Relaxed structures from a DFT study of interstitial F at the threading screw (c-type) dislocation in GaN (P63mc)

They can include metastable forms and reference structures, such as a clean host or a free molecule. Learned potentials proposed many of the starting structures, and made any amorphous part.

The defect in the dipole's cell (FGa336N336, charge +1), relaxed in r2SCAN:
673
Lattice="17.5781 -19.2567 2.5678 20.6375 19.2567 -2.5087 0 0 10.3674" pbc="T T T"
N 15.383 13.3 -1.391
N 16.967 10.536 -1.34
N 23.315 10.556 -1.308
N 24.897 13.324 -1.297
N 20.141 10.549 -1.246
N 18.551 13.31 -1.191
N 21.726 13.318 -1.164
N 20.128 16.078 -0.95
N 23.299 16.089 -0.995
Ga 13.748 8.701 -0.917
Ga 26.522 8.727 -0.895
Ga 15.348 11.449 -0.8
Ga 15.341 5.953 -0.658
Ga 24.924 5.981 -0.684
Ga 16.941 8.702 -0.684
Ga 23.331 8.722 -0.671
Ga 24.926 11.473 -0.738
Ga 20.137 8.714 -0.6
Ga 18.54 11.455 -0.621
Ga 21.735 11.465 -0.601
Ga 16.943 14.202 -0.575
Ga 18.538 5.964 -0.508
Ga 21.732 5.975 -0.512
Ga 20.136 14.207 -0.463
Ga 23.326 14.218 -0.514
N 4.256 3.242 -0.254
Ga 16.944 3.217 -0.325
Ga 20.133 3.227 -0.272
Ga 23.321 3.242 -0.332
Ga 18.539 16.951 -0.241
Ga 21.717 16.961 -0.228
Ga 12.19 0.465 0.019
Ga 15.369 0.47 -0.008
Ga 18.544 0.472 0.008
Ga 21.707 0.481 0.02
Ga 24.855 0.503 0.023
N 32.842 3.228 0.006
N 7.5 3.233 0.055
N 9.262 0.391 0.231
Ga 2.644 2.288 0.228
Ga 5.835 2.287 0.349
Ga 23.358 -2.268 0.409
Ga 34.484 2.263 0.387
N 28.242 -3.15 0.521
Ga 13.815 -2.282 0.48
N 9.055 5.955 0.501
N 31.259 5.999 0.464
N 29.629 3.306 0.604
Ga 26.557 -2.208 0.658
Ga 31.282 2.334 0.69
N 10.621 8.711 0.697
N 29.658 8.734 0.727
Ga 24.969 -5.02 0.792
N 8.944 -3.147 0.77
N 10.739 3.218 0.805
Ga 32.894 5.047 0.845
N 7.429 -5.927 0.913
Ga 12.238 -5.021 0.904
Ga 10.628 -2.242 0.934
Ga 9.053 2.386 0.869
Ga 7.398 5.033 0.871
N 28.064 5.974 0.921
N 12.221 5.951 0.971
N 13.791 8.707 1.039
Ga 10.649 -7.767 1.135
Ga 26.564 -7.782 1.088
N 26.483 8.731 1.06
Ga 28.144 -5 1.204
N 31.402 -3.178 1.155
Ga 8.988 7.78 1.151
N 15.385 11.455 1.153
N 24.898 11.494 1.218
N 5.815 -3.167 1.31
N 29.135 0.714 1.299
N 26.514 3.144 1.332
Ga 29.738 5.088 1.298
N 15.368 5.927 1.298
N 24.906 5.943 1.272
N 16.962 8.694 1.27
N 23.316 8.714 1.283
N 18.553 11.464 1.332
Ga 29.736 -7.788 1.448
Ga 9.06 -4.984 1.357
N 13.793 3.143 1.438
Ga 10.583 5.027 1.389
N 18.548 5.937 1.446
N 21.731 5.943 1.443
N 20.139 8.704 1.354
N 21.727 11.476 1.353
N 16.976 14.227 1.379
N 23.31 14.25 1.441
Ga 7.477 -7.77 1.491
N 34.538 -3.174 1.516
Ga 29.776 -2.23 1.494
Ga 12.163 7.79 1.537
Ga 28.113 7.813 1.536
N 20.14 14.233 1.491
N 16.96 3.172 1.632
N 23.327 3.174 1.626
Ga 13.753 10.543 1.647
Ga 31.331 -5.051 1.683
N 7.163 -0.373 1.656
N 29.879 -0.15 1.741
N 20.138 3.185 1.683
Ga 26.522 10.566 1.709
N 18.556 16.992 1.713
N 21.72 17 1.727
Ga 5.877 -5.033 1.779
N 1.041 -0.413 1.85
N 4.172 -0.393 1.801
Ga 28.197 2.39 1.836
Ga 26.531 5.047 1.803
Ga 15.344 7.787 1.839
Ga 24.932 7.804 1.841
Ga 15.363 13.269 1.838
Ga 7.398 -2.254 1.883
N 32.939 -0.373 1.871
N 36.103 -0.417 1.919
N 15.389 0.4 1.948
Ga 13.748 5.032 1.868
Ga 16.948 10.532 1.89
Ga 23.336 10.555 1.922
Ga 24.93 13.316 1.931
N 12.237 0.294 1.974
N 18.537 0.424 1.963
N 21.655 0.432 1.974
N 24.715 0.379 1.982
Ga 18.542 7.794 1.996
Ga 21.739 7.802 1.998
Ga 20.142 10.544 1.985
Ga 18.546 13.283 2.038
Ga 32.942 -2.292 2.149
Ga 12.223 2.223 2.052
Ga 16.944 5.047 2.098
Ga 23.336 5.054 2.085
Ga 21.738 13.297 2.065
N 18.622 -16.022 2.247
Ga 4.255 -2.281 2.183
F 27.287 0.383 2.207
N 2.63 2.351 2.184
Ga 20.138 5.056 2.164
Ga 23.329 16.054 2.233
N 15.413 -16.028 2.304
N 16.996 -2.336 2.28
N 20.175 -2.331 2.272
Ga 8.802 0.344 2.304
Ga 15.369 2.292 2.318
Ga 24.919 2.273 2.293
N 34.469 2.345 2.346
N 5.812 2.381 2.298
Ga 20.139 16.036 2.279
N 13.824 -2.359 2.431
N 23.357 -2.344 2.373
Ga 18.545 2.305 2.4
Ga 21.726 2.313 2.402
N 17.011 -13.289 2.499
N 20.218 -13.286 2.508
N 18.6 -5.076 2.488
N 21.791 -5.082 2.544
N 13.809 -13.282 2.648
N 18.611 -10.551 2.605
N 17.008 -7.814 2.629
N 20.206 -7.816 2.62
N 15.41 -5.08 2.582
N 26.547 -2.409 2.626
Ga 2.616 0.462 2.586
Ga 5.723 0.474 2.58
N 23.431 -13.287 2.689
N 21.815 -10.553 2.684
N 15.41 -10.549 2.68
N 24.98 -5.105 2.748
Ga 16.967 -0.453 2.703
Ga 20.099 -0.451 2.714
Ga 34.546 0.446 2.686
Ga 37.687 0.454 2.665
N 31.274 2.409 2.654
Ga 17.033 -16.975 2.799
N 13.813 -7.811 2.79
N 23.404 -7.82 2.76
Ga 13.827 -0.457 2.752
Ga 23.168 -0.453 2.76
Ga 31.537 0.555 2.804
N 8.968 2.271 2.825
N 7.426 5.063 2.824
N 32.863 5.091 2.8
N 12.212 -10.525 2.902
N 25.019 -10.548 2.918
N 12.226 -5.09 2.856
N 10.672 -2.421 2.894
N 26.604 -7.791 3.044
Ga 18.585 -3.21 2.984
Ga 21.75 -3.217 3.032
Ga 26.006 -0.645 2.966
Ga 4.212 3.214 2.973
Ga 15.432 -14.224 3.123
Ga 18.617 -14.222 3.057
Ga 21.8 -14.22 3.144
N 10.608 -7.769 3.092
Ga 15.426 -3.211 3.067
Ga 10.709 -0.535 3.105
N 9.033 7.77 3.108
Ga 17.02 -11.471 3.235
Ga 20.203 -11.47 3.239
Ga 17.014 -5.964 3.205
Ga 20.186 -5.965 3.189
N 28.197 -5.021 3.161
Ga 24.915 -3.264 3.221
Ga 32.915 3.224 3.228
Ga 15.429 -8.717 3.339
Ga 18.607 -8.718 3.258
Ga 21.787 -8.721 3.327
Ga 23.359 -5.977 3.325
N 9.006 -4.992 3.318
Ga 7.382 3.181 3.268
N 29.653 5.045 3.263
Ga 13.837 -11.459 3.383
Ga 23.387 -11.468 3.403
N 7.431 -7.755 3.448
N 29.782 -7.781 3.405
Ga 13.847 -5.971 3.381
Ga 12.293 -3.24 3.361
N 10.629 4.974 3.351
Ga 24.974 -8.713 3.543
N 29.897 -2.319 3.464
N 12.205 7.757 3.495
N 28.071 7.796 3.492
Ga 12.242 -8.694 3.565
Ga 26.556 -5.949 3.618
N 31.398 -5.054 3.632
N 13.789 10.534 3.603
Ga 10.664 -11.439 3.673
Ga 10.651 -5.931 3.721
N 5.843 -4.982 3.737
Ga 28.17 -3.178 3.707
Ga 8.981 5.927 3.726
Ga 31.307 5.965 3.695
N 26.488 10.561 3.665
N 7.427 -2.171 3.842
N 28.012 2.295 3.77
N 13.796 4.99 3.825
N 26.468 5.035 3.758
N 15.376 7.768 3.794
N 24.899 7.795 3.796
N 16.967 10.536 3.843
N 15.381 13.301 3.789
Ga 9.063 -8.689 3.894
Ga 28.15 -8.711 3.873
Ga 29.678 3.238 3.897
N 18.554 7.78 3.949
Ga 10.573 8.699 3.925
N 20.141 10.549 3.938
N 23.315 10.556 3.876
N 24.897 13.324 3.887
Ga 29.738 -5.955 4.039
Ga 9.076 -3.165 3.975
N 12.241 2.179 3.997
Ga 10.565 3.14 3.998
N 23.31 5.03 4.038
N 21.728 7.789 3.951
Ga 29.704 8.725 3.955
N 18.55 13.31 3.992
N 21.725 13.319 4.019
Ga 7.476 -5.93 4.14
N 32.997 -2.256 4.099
N 4.257 -2.233 4.139
N 16.965 5.015 4.052
N 20.14 5.026 4.117
Ga 28.111 5.977 4.145
N 24.889 2.261 4.247
Ga 12.153 5.934 4.199
N 20.123 16.08 4.234
N 23.297 16.089 4.189
N 15.379 2.25 4.272
Ga 13.749 8.7 4.267
Ga 26.522 8.727 4.289
Ga 31.38 -3.268 4.363
Ga 29.85 -0.649 4.445
N 18.554 2.266 4.355
N 21.726 2.271 4.357
Ga 15.347 11.45 4.382
Ga 24.926 11.473 4.446
Ga 5.898 -3.177 4.535
N 2.656 0.503 4.538
N 5.854 0.537 4.512
Ga 15.342 5.952 4.526
Ga 24.925 5.983 4.503
Ga 16.942 8.702 4.499
Ga 23.331 8.722 4.513
N 34.539 0.491 4.641
N 37.696 0.494 4.618
Ga 26.513 3.256 4.553
Ga 20.137 8.714 4.584
Ga 18.539 11.455 4.563
Ga 21.734 11.465 4.583
Ga 16.941 14.201 4.609
Ga 34.536 -3.237 4.743
N 13.766 -0.508 4.708
N 16.959 -0.491 4.657
N 20.131 -0.487 4.668
N 23.279 -0.486 4.716
N 31.402 0.44 4.718
Ga 13.738 3.203 4.661
Ga 18.539 5.964 4.675
Ga 21.733 5.974 4.672
Ga 20.134 14.207 4.721
Ga 23.325 14.218 4.67
N 17.022 -16.917 4.756
N 26.344 -0.512 4.821
Ga 27.947 0.529 4.769
Ga 23.326 3.237 4.842
N 18.581 -3.231 4.938
Ga 7.509 -0.403 4.897
N 4.257 3.243 4.929
Ga 16.946 3.216 4.859
Ga 20.137 3.226 4.911
Ga 18.531 16.951 4.942
N 18.612 -14.174 5.011
N 15.381 -3.233 5.022
N 21.779 -3.233 4.987
Ga 4.268 -0.451 5.036
Ga 21.714 16.961 4.956
N 15.416 -14.177 5.078
N 21.807 -14.165 5.098
N 20.199 -5.97 5.143
Ga 1.077 -0.464 5.08
Ga 32.984 -0.519 5.114
Ga 36.124 -0.478 5.149
N 10.461 -0.404 5.084
N 17.009 -11.441 5.188
N 20.21 -11.439 5.192
N 18.605 -8.706 5.21
N 16.996 -5.969 5.158
N 24.986 -3.239 5.179
Ga 12.19 0.465 5.203
Ga 15.369 0.471 5.178
Ga 18.541 0.474 5.197
Ga 21.697 0.485 5.223
N 7.5 3.233 5.239
N 32.846 3.231 5.188
N 13.81 -11.436 5.337
N 15.403 -8.703 5.293
N 21.809 -8.709 5.281
N 13.79 -5.961 5.337
N 23.403 -5.974 5.281
N 12.159 -3.206 5.324
Ga 24.821 0.527 5.259
N 23.413 -11.447 5.357
N 9.262 0.391 5.415
Ga 2.646 2.288 5.412
Ga 15.443 -16.053 5.531
Ga 18.618 -16.048 5.476
N 12.199 -8.696 5.521
N 25.013 -8.716 5.499
Ga 16.99 -2.284 5.51
Ga 20.169 -2.284 5.501
Ga 5.835 2.287 5.533
N 10.614 -11.451 5.63
N 26.61 -5.957 5.577
Ga 23.348 -2.278 5.593
Ga 34.492 2.27 5.571
Ga 17.024 -13.298 5.729
Ga 20.202 -13.296 5.738
N 10.587 -5.934 5.68
Ga 18.597 -5.039 5.72
N 28.231 -3.174 5.668
Ga 13.814 -2.281 5.664
N 9.055 5.954 5.685
N 31.246 5.973 5.65
Ga 18.61 -10.545 5.836
N 9.019 -8.697 5.85
N 28.197 -8.723 5.83
Ga 15.417 -5.037 5.814
Ga 21.779 -5.04 5.776
N 29.617 3.215 5.836
Ga 13.85 -13.289 5.877
Ga 23.382 -13.301 5.916
Ga 15.43 -10.542 5.911
Ga 21.793 -10.547 5.915
Ga 17.015 -7.791 5.861
Ga 20.197 -7.793 5.851
Ga 26.529 -2.271 5.854
Ga 31.305 2.291 5.865
N 10.62 8.708 5.881
N 29.658 8.73 5.911
Ga 13.832 -7.786 6.022
Ga 23.381 -7.797 5.993
N 29.786 -5.949 5.995
Ga 24.957 -5.038 5.991
N 8.944 -3.146 5.954
N 10.74 3.217 5.99
Ga 32.893 5.039 6.032
Ga 24.979 -10.556 6.146
Ga 12.246 -10.534 6.132
N 7.428 -5.927 6.096
Ga 12.237 -5.021 6.088
Ga 10.628 -2.242 6.118
Ga 9.053 2.386 6.053
Ga 7.398 5.033 6.054
N 28.068 5.962 6.099
N 12.222 5.949 6.155
N 13.792 8.701 6.223
N 26.487 8.727 6.244
Ga 10.649 -7.767 6.319
Ga 26.562 -7.79 6.271
N 31.382 -3.17 6.306
Ga 8.986 7.779 6.334
N 15.393 11.438 6.335
Ga 28.137 -5.015 6.379
N 24.9 11.492 6.401
Ga 9.06 -4.984 6.541
N 5.814 -3.166 6.494
N 26.513 3.158 6.513
Ga 29.725 5.044 6.484
N 15.37 5.923 6.482
N 24.911 5.944 6.458
N 16.965 8.687 6.453
N 20.141 8.702 6.538
N 23.318 8.714 6.467
N 18.556 11.461 6.516
N 21.729 11.475 6.536
Ga 29.737 -7.792 6.633
N 13.796 3.141 6.622
Ga 10.583 5.026 6.573
N 18.551 5.932 6.63
N 21.733 5.942 6.626
N 16.981 14.219 6.563
N 23.311 14.249 6.625
Ga 7.476 -7.77 6.675
N 34.527 -3.175 6.7
Ga 29.712 -2.292 6.726
Ga 12.163 7.788 6.721
Ga 28.117 7.804 6.719
N 20.142 14.233 6.674
N 7.163 -0.373 6.841
N 28.242 0.334 6.843
N 16.967 3.168 6.816
N 23.336 3.174 6.802
Ga 13.756 10.536 6.831
Ga 31.331 -5.043 6.859
N 20.15 3.178 6.867
Ga 26.524 10.564 6.893
N 18.555 16.991 6.895
N 21.719 17 6.91
Ga 5.876 -5.032 6.963
N 1.037 -0.413 7.035
N 4.171 -0.392 6.985
Ga 28.156 2.274 6.979
Ga 26.54 5.046 6.989
Ga 15.346 7.783 7.023
Ga 24.934 7.804 7.026
Ga 15.377 13.247 7.022
Ga 7.397 -2.253 7.067
N 32.925 -0.393 7.063
N 36.09 -0.416 7.105
N 29.55 -0.311 7.085
N 15.401 0.398 7.133
Ga 13.749 5.03 7.052
Ga 16.954 10.523 7.074
Ga 23.337 10.554 7.105
Ga 24.931 13.315 7.115
N 12.242 0.293 7.158
N 18.57 0.421 7.151
N 21.751 0.426 7.174
N 24.95 0.415 7.2
Ga 12.226 2.222 7.236
Ga 18.545 7.789 7.179
Ga 21.74 7.801 7.182
Ga 20.144 10.542 7.168
Ga 18.551 13.28 7.221
Ga 21.74 13.297 7.248
Ga 32.917 -2.311 7.339
Ga 16.946 5.044 7.282
Ga 20.143 5.051 7.347
Ga 23.339 5.056 7.266
N 18.624 -16.02 7.431
Ga 4.254 -2.281 7.367
N 2.629 2.351 7.368
Ga 23.329 16.054 7.416
N 15.419 -16.023 7.488
N 17.004 -2.336 7.464
N 20.193 -2.328 7.455
N 23.394 -2.327 7.548
Ga 8.803 0.344 7.488
Ga 15.373 2.291 7.502
Ga 24.94 2.323 7.489
N 34.465 2.34 7.53
N 5.811 2.381 7.482
Ga 20.139 16.036 7.461
N 13.828 -2.36 7.615
Ga 18.554 2.303 7.585
Ga 21.744 2.311 7.591
N 17.013 -13.286 7.683
N 20.22 -13.283 7.692
N 18.605 -5.072 7.672
N 21.801 -5.066 7.729
N 13.807 -13.283 7.833
N 18.612 -10.548 7.789
N 17.009 -7.812 7.813
N 20.21 -7.809 7.804
N 15.412 -5.079 7.766
N 26.627 -2.341 7.825
Ga 2.614 0.462 7.77
Ga 5.722 0.475 7.764
Ga 37.679 0.453 7.85
N 31.268 2.415 7.834
N 23.43 -13.287 7.873
N 15.409 -10.549 7.864
N 21.817 -10.546 7.869
N 23.41 -7.803 7.947
N 24.999 -5.052 7.945
Ga 13.834 -0.458 7.935
Ga 16.987 -0.453 7.886
Ga 20.155 -0.448 7.895
Ga 23.334 -0.439 7.94
Ga 34.523 0.442 7.881
Ga 31.431 0.538 7.867
Ga 17.037 -16.972 7.984
N 13.812 -7.813 7.975
N 12.227 -5.091 8.04
Ga 26.564 -0.431 7.955
N 8.967 2.272 8.009
N 7.426 5.063 8.008
N 32.863 5.084 7.987
N 12.207 -10.533 8.087
N 25.017 -10.549 8.102
N 10.673 -2.421 8.077
Ga 18.618 -14.219 8.241
N 26.598 -7.799 8.227
Ga 18.598 -3.204 8.167
Ga 21.78 -3.196 8.214
Ga 4.212 3.214 8.156
Ga 15.433 -14.221 8.307
Ga 21.801 -14.219 8.328
N 10.608 -7.771 8.276
N 28.188 -5.064 8.34
Ga 15.432 -3.21 8.25
Ga 10.712 -0.535 8.288
N 9.033 7.772 8.292
Ga 17.021 -11.468 8.419
Ga 20.205 -11.466 8.423
Ga 18.61 -8.714 8.441
Ga 17.018 -5.962 8.388
Ga 20.195 -5.956 8.373
Ga 24.972 -3.174 8.404
Ga 32.909 3.21 8.414
N 29.652 5.06 8.434
Ga 15.43 -8.717 8.523
Ga 21.792 -8.711 8.511
Ga 23.375 -5.95 8.507
N 9.007 -4.992 8.501
Ga 12.295 -3.24 8.545
Ga 7.382 3.182 8.452
N 10.628 4.975 8.535
Ga 13.836 -11.46 8.567
Ga 23.386 -11.468 8.587
N 7.432 -7.757 8.632
N 29.783 -7.796 8.589
Ga 13.848 -5.972 8.564
N 29.915 -2.549 8.645
Ga 12.24 -8.698 8.748
Ga 24.971 -8.714 8.728
N 12.204 7.758 8.679
N 28.071 7.796 8.676
Ga 26.546 -5.959 8.802
N 31.419 -5.097 8.812
N 13.788 10.535 8.787
N 26.488 10.561 8.848
Ga 10.658 -11.454 8.856
Ga 10.652 -5.933 8.905
N 5.844 -4.982 8.921
Ga 28.161 -3.248 8.923
N 27.998 2.283 8.945
N 26.472 5.033 8.946
Ga 8.981 5.928 8.909
Ga 31.308 5.967 8.874
N 7.428 -2.172 9.026
Ga 29.674 3.248 9.035
N 13.794 4.99 9.009
N 15.375 7.768 8.978
N 24.899 7.794 8.98
Ga 9.063 -8.693 9.078
Ga 28.148 -8.714 9.057
N 18.553 7.78 9.132
N 21.727 7.79 9.135
Ga 10.572 8.702 9.108
Ga 29.705 8.725 9.137
Ga 29.746 -5.971 9.218
Ga 9.077 -3.166 9.159
Ga 29.752 -0.753 9.181
N 12.24 2.179 9.181
Ga 10.564 3.14 9.181
N 16.964 5.015 9.236
N 23.307 5.032 9.22
Ga 7.477 -5.931 9.324
N 32.991 -2.283 9.287
N 4.258 -2.234 9.323
N 20.138 5.027 9.3
Ga 28.112 5.977 9.332
N 24.879 2.28 9.44
Ga 12.153 5.935 9.382
N 15.377 2.25 9.456
N 18.551 2.267 9.539
N 21.723 2.275 9.544
Ga 31.406 -3.327 9.579
Ga 5.899 -3.178 9.719
N 2.653 0.502 9.722
N 5.852 0.537 9.695
Ga 26.514 3.251 9.744
N 16.96 -0.491 9.839
N 20.134 -0.487 9.845
N 31.311 0.356 9.791
N 34.511 0.481 9.831
N 37.686 0.491 9.802
Ga 13.737 3.203 9.844
N 17.02 -16.918 9.94
Ga 34.538 -3.24 9.925
N 13.766 -0.508 9.891
N 23.293 -0.487 9.881
Ga 28.076 0.564 9.919
N 26.451 -0.421 9.976
N 18.585 -3.23 10.121
Ga 7.508 -0.403 10.08
N 18.612 -14.174 10.195
N 15.382 -3.232 10.206
N 21.789 -3.226 10.17
Ga 4.266 -0.451 10.219
N 15.415 -14.179 10.261
N 21.808 -14.165 10.282
N 16.998 -5.968 10.342
N 20.202 -5.967 10.326
Ga 1.072 -0.464 10.263
Ga 32.911 -0.507 10.257
Ga 36.108 -0.48 10.33
N 10.461 -0.405 10.267
N 17.009 -11.442 10.372
N 20.211 -11.438 10.376
N 18.607 -8.705 10.394
N 25.014 -3.198 10.363
N 13.81 -11.438 10.521
N 23.414 -11.446 10.541
N 15.403 -8.703 10.476
N 21.812 -8.704 10.464
N 13.791 -5.961 10.52
N 23.412 -5.961 10.462
N 12.16 -3.206 10.507
Ga 15.44 -16.056 10.715
Ga 18.617 -16.049 10.66
N 12.2 -8.695 10.704
N 25.016 -8.712 10.684
Ga 16.992 -2.283 10.693
Ga 20.173 -2.282 10.682
N 10.616 -11.449 10.811
N 26.617 -5.947 10.762
Ga 17.024 -13.299 10.913
Ga 20.202 -13.295 10.921
N 10.587 -5.934 10.864
Ga 18.599 -5.038 10.902
Ga 18.61 -10.545 11.019
N 9.02 -8.698 11.034
N 28.196 -8.72 11.014
Ga 17.016 -7.791 11.044
Ga 20.199 -7.791 11.034
Ga 15.418 -5.037 10.997
Ga 21.783 -5.036 10.957
Ga 13.849 -13.292 11.06
Ga 23.382 -13.3 11.1
Ga 15.43 -10.542 11.094
Ga 21.794 -10.545 11.098
Ga 13.833 -7.786 11.205
Ga 23.385 -7.79 11.174
N 29.786 -5.944 11.178
Ga 24.98 -10.552 11.33
Ga 12.247 -10.533 11.314
